Relaxed crystal structures

K2Mn(SO4)F3 (Pbcn), relaxed in r2SCAN+U:
{"group": "Pbcn", "cell": {"a": 10.744, "b": 8.431, "c": 7.282}, "sites": [["K", "8d", 0.1905, 0.3261, 0.1924], ["Mn", "4a", 0, 0, 0], ["S", "4c", 0, 0.6898, 0.25], ["O", "8d", 0.0617, 0.2046, 0.6095], ["O", "8d", 0.0976, 0.4044, 0.8363], ["F", "4c", 0, 0.1159, 0.25], ["F", "8d", 0.1625, 0.058, 0.9734]]}

K2MnAlO4 (I-4), relaxed in r2SCAN+U:
{"group": "I-4", "cell": {"a": 5.778, "c": 6.918}, "sites": [["Mn", "2a", 0, 0, 0], ["Al", "2c", 0, 0.5, 0.25], ["K", "2b", 0, 0, 0.5], ["K", "2d", 0, 0.5, 0.75], ["O", "8g", 0.1193, 0.2748, 0.1076]]}

K3Mn2Si2O8 (P-4), relaxed in r2SCAN+U:
{"group": "P-4", "cell": {"a": 5.596, "c": 7.199}, "sites": [["Mn", "1a", 0, 0, 0], ["Mn", "1d", 0.5, 0.5, 0.5], ["Si", "2g", 0, 0.5, 0.2672], ["K", "1c", 0.5, 0.5, 0], ["K", "2g", 0, 0.5, 0.7332], ["O", "4h", 0.1184, 0.2921, 0.1395], ["O", "4h", 0.6166, 0.7859, 0.603]]}

KMnSiO2F4 (P-1), relaxed in r2SCAN+U:
{"group": "P-1", "cell": {"a": 7.401, "b": 7.377, "c": 20.732, "alpha": 89.57, "beta": 94.34, "gamma": 89.36}, "sites": [["K", "2i", 0.3006, 0.2471, 0.0092], ["K", "2i", 0.2077, 0.7502, 0.0023], ["K", "2i", 0.7956, 0.7164, 0.2577], ["K", "2i", 0.3162, 0.2355, 0.2661], ["Mn", "2i", 0.049, -0.0153, 0.1492], ["Mn", "2i", 0.5491, -0.0157, 0.147], ["Mn", "2i", 0.0527, 0.4832, 0.1489], ["Mn", "2i", 0.5493, 0.4826, 0.1459], ["F", "2i", 0.318, 0.0562, 0.1635], ["F", "2i", 0.78, -0.0893, 0.1287], ["F", "2i", 0.2897, 0.3998, 0.1535], ["F", "2i", 0.8137, 0.5623, 0.1419], ["F", "2i", -0.0247, 0.2184, 0.1674], ["F", "2i", 0.1253, 0.7506, 0.1295], ["F", "2i", 0.6037, 0.2519, 0.1133], ["F", "2i", 0.4991, 0.7151, 0.1755], ["F", "2i", 0.0573, -0.0652, 0.2367], ["F", "2i", 0.6168, 0.0198, 0.2335], ["F", "2i", 0.0719, 0.5097, 0.2379], ["F", "2i", 0.599, 0.4167, 0.2313], ["F", "2i", 1.0526, 0.0425, 0.0623], ["F", "2i", 0.4709, 0.9458, 0.0616], ["F", "2i", 1.0423, 0.4523, 0.0607], ["F", "2i", 0.4895, 0.5516, 0.0617], ["Si", "2i", 0.2751, 1.0004, 0.4229], ["Si", "2i", 0.6921, 1.0031, 0.4213], ["Si", "2i", 0.9824, 0.293, 0.4211], ["Si", "2i", 0.9854, 0.7107, 0.4232], ["O", "2i", 0.1578, 0.1806, 0.3974], ["O", "2i", 0.7962, 0.1853, 0.4], ["O", "2i", 0.1627, 0.8187, 0.4018], ["O", "2i", 0.8012, 0.8238, 0.3975], ["O", "2i", 0.4772, 1.0045, 0.3956], ["O", "2i", 0.9773, 0.5035, 0.3959], ["O", "2i", 0.299, 0.0051, 0.5007], ["O", "2i", 0.0051, 0.2972, 0.4991]]}

K3Mn2HfO6 (C2), relaxed in r2SCAN+U:
{"group": "C2", "cell": {"a": 5.713, "b": 9.396, "c": 6.431, "beta": 108.7}, "sites": [["Hf", "2a", 0, 0, 0], ["Mn", "2a", 0, 0.3256, 0], ["Mn", "2a", 0, 0.663, 0], ["K", "2b", 0, 0.487, 0.5], ["K", "2b", 0, 0.1642, 0.5], ["K", "2b", 0, 0.825, 0.5], ["O", "4c", 0.2151, 0.1511, 0.2], ["O", "4c", 0.2269, 0.5079, 0.1659], ["O", "4c", 0.1992, 0.8191, 0.1745]]}

K3BaMn2Al2O8 (P-4), relaxed in r2SCAN+U:
{"group": "P-4", "cell": {"a": 5.731, "c": 7.376}, "sites": [["Mn", "1a", 0, 0, 0], ["Mn", "1d", 0.5, 0.5, 0.5], ["Al", "2g", 0, 0.5, 0.2643], ["Ba", "1c", 0.5, 0.5, 0], ["K", "1b", 0, 0, 0.5], ["K", "2g", 0, 0.5, 0.7295], ["O", "4h", 0.1379, 0.2814, 0.1349], ["O", "4h", 0.6278, 0.7721, 0.604]]}

K2Li3MnO4 (P42/nnm), relaxed in r2SCAN+U:
{"group": "P4_2/nnm", "origin": 1, "cell": {"a": 4.952, "c": 10.618}, "sites": [["Mn", "2a", 0, 0, 0], ["Li", "2b", 0, 0, 0.5], ["Li", "4c", 0, 0.5, 0], ["K", "4f", 0.75, 0.75, 0.75], ["O", "8m", 0.2432, 0.2432, 0.0762]]}

K2Li3MnO4 (P-1), relaxed in r2SCAN+U:
{"group": "P-1", "cell": {"a": 4.99, "b": 4.989, "c": 10.784, "alpha": 85.47, "beta": 83.33, "gamma": 89.32}, "sites": [["K", "1a", 0, 0, 0], ["K", "1e", 0.5, 0.5, 0], ["K", "1f", 0.5, 0, 0.5], ["K", "1g", 0, 0.5, 0.5], ["Mn", "2i", 0.2119, 0.191, 0.2506], ["Li", "2i", 0.7122, 0.6913, 0.2494], ["Li", "2i", 0.2165, 0.6952, 0.2441], ["Li", "2i", 0.7152, 0.1976, 0.2441], ["O", "2i", 0.4376, 0.4236, 0.3208], ["O", "2i", 0.9508, 0.9367, 0.3213], ["O", "2i", 0.4755, -0.0361, 0.1727], ["O", "2i", -0.0088, 0.4481, 0.1726]]}

K2Li3MnO4 (I41/acd), relaxed in r2SCAN+U:
{"group": "I4_1/acd", "origin": 2, "cell": {"a": 7.071, "c": 21.54}, "sites": [["Mn", "8a", 0, 0.25, 0.375], ["Li", "8b", 0, 0.25, 0.125], ["Li", "16f", 0.2455, 0.4955, 0.125], ["K", "16e", 0.0937, 0, 0.25], ["O", "32g", 0.2575, 0.2466, 0.1616]]}

K3Li6BaMn2O8 (C2/c), relaxed in r2SCAN+U:
{"group": "C2/c", "cell": {"a": 9.748, "b": 9.747, "c": 11.939, "beta": 114.8}, "sites": [["Ba", "4a", 0, 0, 0], ["K", "4b", 0, 0.5, 0], ["K", "4c", 0.25, 0.25, 0], ["K", "4d", 0.25, 0.25, 0.5], ["Mn", "4e", 0, 0.876, 0.25], ["Mn", "4e", 0, 0.3747, 0.25], ["Li", "4e", 0, 0.1227, 0.25], ["Li", "4e", 0, 0.6303, 0.25], ["Li", "8f", 0.2598, 0.1288, 0.2721], ["Li", "8f", 0.2508, 0.8756, 0.2594], ["O", "8f", 0.8301, 0.0023, 0.145], ["O", "8f", 0.0752, 0.7602, 0.1493], ["O", "8f", 0.5845, 0.7487, 0.1754], ["O", "8f", 0.3379, 1.0004, 0.1849]]}

K2LiMgMnO4 (Fddd), relaxed in r2SCAN+U:
{"group": "Fddd", "origin": 2, "cell": {"a": 10.079, "b": 9.986, "c": 21.969}, "sites": [["Mg", "8a", 0.125, 0.125, 0.125], ["Mg", "8b", 0.125, 0.125, 0.625], ["Mn", "16g", 0.125, 0.125, 0.3774], ["Li", "16e", 0.3765, 0.125, 0.125], ["K", "32h", 0.3337, 0.0854, -0.0095], ["O", "32h", 0.2618, 0.2462, 0.0886], ["O", "32h", 0.7588, 0.2456, 0.0873]]}

K2Li3MnO4 (I41/acd), relaxed in r2SCANh:
{"group": "I4_1/acd", "origin": 2, "cell": {"a": 7.049, "c": 21.457}, "sites": [["Mn", "8a", 0, 0.25, 0.375], ["Li", "8b", 0, 0.25, 0.125], ["Li", "16f", 0.2455, 0.4955, 0.125], ["K", "16e", 0.0925, 0, 0.25], ["O", "32g", 0.2581, 0.2465, 0.1613]]}
